Relaxed crystal structures

SnSe2 (P63mc), relaxed in vdW-DF-cx:
{"group": "P6_3mc", "cell": {"a": 3.833, "c": 12.068}, "sites": [["Sn", "2b", "1/3", "2/3", 0], ["Se", "2a", 0, 0, 0.133], ["Se", "2b", "1/3", "2/3", 0.3677]]}

PbSe2 (P63mc), relaxed in vdW-DF-cx:
{"group": "P6_3mc", "cell": {"a": 4.06, "c": 10.952}, "sites": [["Pb", "2b", "1/3", "2/3", 0], ["Se", "2a", 0, 0, 0.1612], ["Se", "2b", "1/3", "2/3", 0.3452]]}

PbS2 (P63mc), relaxed in vdW-DF-cx:
{"group": "P6_3mc", "cell": {"a": 3.855, "c": 10.796}, "sites": [["Pb", "2b", "1/3", "2/3", 0], ["S", "2a", 0, 0, 0.1464], ["S", "2b", "1/3", "2/3", 0.3565]]}

SnSe2 (P-3m1), relaxed in vdW-DF-cx:
{"group": "P-3m1", "cell": {"a": 3.835, "c": 6.05}, "sites": [["Sn", "1a", 0, 0, 0], ["Se", "2d", "1/3", "2/3", 0.2639]]}

SiS2 (P63mc), relaxed in vdW-DF-cx:
{"group": "P6_3mc", "cell": {"a": 3.28, "c": 11.659}, "sites": [["Si", "2b", "1/3", "2/3", 0], ["S", "2a", 0, 0, 0.1138], ["S", "2b", "1/3", "2/3", 0.3862]]}

SiS2 (P63mc), relaxed in r2SCAN+rVV10:
{"group": "P6_3mc", "cell": {"a": 3.281, "c": 11.776}, "sites": [["Si", "2b", "1/3", "2/3", 0], ["S", "2a", 0, 0, 0.1114], ["S", "2b", "1/3", "2/3", 0.3886]]}
